Relaxed structures: Si/Si0.375Ge0.625 on Si0.9375Sn0.0625(001)

Each layer is strained to the substrate's lattice, and an alloy is one quasirandom cell.

Bulk Si0.375Ge0.625, strained in its (001) plane (20 Ge and 12 Si atoms), relaxed in r2SCAN+rVV10:
32
Lattice="7.7782 0 0 0 7.7782 0 0 0 11.2116" pbc="T T T"
Si 3.914 0.004 0.68
Si 7.754 0.002 0.728
Si 0.003 3.889 0.713
Si 3.886 3.886 0.665
Si 5.822 0.024 2.069
Ge 1.956 3.921 2.074
Ge 5.822 3.863 2.068
Ge 1.956 7.747 2.075
Ge 1.948 1.948 3.481
Si 5.829 1.92 3.452
Si 1.974 5.83 3.502
Ge 5.804 5.859 3.474
Ge 3.924 1.945 4.871
Ge 7.742 1.945 4.872
Ge 0.023 5.832 4.878
Si 3.868 5.832 4.877
Ge 0.004 0.003 6.313
Ge 3.915 3.913 6.294
Ge 7.752 3.885 6.331
Ge 3.884 7.754 6.277
Ge 1.958 0.027 7.743
Ge 1.957 3.862 7.742
Si 5.821 3.897 7.718
Ge 5.821 7.77 7.72
Ge 5.803 1.973 9.126
Ge 5.806 5.805 9.132
Si 1.975 1.942 9.154
Ge 1.971 5.837 9.162
Ge 0.023 1.945 10.538
Si 3.868 1.945 10.537
Si 3.901 5.834 10.559
Ge 7.766 5.834 10.562

A superlattice of the two layers (28 Ge and 68 Si atoms), relaxed in r2SCAN:
96
Lattice="7.7782 0 0 0 7.7782 0 0 0 32.9559" pbc="T T T"
Si 3.895 3.913 0.659
Si 7.771 3.89 0.673
Si 3.889 7.753 0.669
Si 7.776 7.776 0.683
Si 1.947 0.001 2.012
Si 1.947 3.887 2.001
Si 5.83 3.899 2.013
Si 5.83 7.768 2.015
Si 1.947 1.946 3.356
Si 5.831 1.945 3.351
Si 1.944 5.831 3.354
Si 5.834 5.833 3.368
Si 3.89 1.945 4.703
Si 7.777 1.945 4.699
Si 0.002 5.833 4.706
Si 3.886 5.833 4.706
Si 0.001 0.001 6.048
Si 3.888 0 6.05
Si 0 3.887 6.05
Si 3.889 3.888 6.051
Si 1.944 0.001 7.396
Si 5.834 0 7.396
Si 1.944 3.888 7.396
Si 5.834 3.889 7.396
Si 1.945 1.945 8.742
Si 5.834 1.945 8.742
Si 1.945 5.834 8.742
Si 5.834 5.833 8.742
Si 0.001 1.945 10.088
Si 3.888 1.945 10.088
Si 0.001 5.833 10.088
Si 3.889 5.833 10.089
Si 0.001 0.001 11.433
Si 3.889 0.001 11.434
Si 0.002 3.889 11.436
Si 3.888 3.888 11.437
Si 1.944 -0.001 12.779
Si 5.835 0.003 12.778
Si 1.944 3.89 12.789
Si 5.835 3.887 12.779
Si 1.942 1.939 14.13
Si 5.838 1.944 14.131
Si 1.943 5.84 14.135
Si 5.836 5.835 14.117
Si 0.002 1.94 15.483
Si 3.888 1.94 15.471
Si 3.9 5.839 15.468
Si 7.769 5.839 15.47
Si 3.913 0 16.821
Si 0 3.897 16.804
Si 3.891 3.891 16.795
Si 7.756 7.772 16.83
Si 5.832 0.017 18.192
Ge 1.948 3.922 18.187
Ge 5.832 3.87 18.189
Ge 1.948 7.747 18.2
Si 5.833 1.92 19.571
Ge 1.944 1.951 19.602
Si 1.97 5.827 19.625
Ge 5.808 5.859 19.605
Ge 3.924 1.946 20.994
Ge 7.742 1.946 21.002
Ge 0.024 5.831 21.012
Si 3.867 5.831 21.003
Ge 0.005 0.003 22.447
Ge 3.914 3.912 22.427
Ge 3.883 7.755 22.407
Ge 7.751 3.885 22.466
Ge 1.958 0.028 23.881
Ge 1.957 3.862 23.881
Si 5.82 3.896 23.856
Ge 5.82 7.77 23.856
Si 1.974 1.942 25.296
Ge 5.802 1.972 25.266
Ge 1.971 5.837 25.304
Ge 5.805 5.805 25.273
Ge 0.022 1.946 26.683
Si 3.868 1.946 26.681
Si 3.901 5.833 26.704
Ge 7.764 5.834 26.707
Si 3.915 0.005 28.037
Si 3.885 3.885 28.025
Si 7.752 0.003 28.086
Si 0.004 3.888 28.074
Si 5.821 0.026 29.431
Ge 1.957 3.921 29.441
Ge 5.821 3.861 29.432
Ge 1.957 7.747 29.431
Ge 1.95 1.942 30.844
Si 5.826 1.919 30.823
Ge 5.8 5.86 30.835
Si 1.976 5.837 30.865
Ge 7.745 1.938 32.245
Ge 0.02 5.838 32.241
Ge 3.92 1.938 32.254
Si 3.871 5.838 32.25
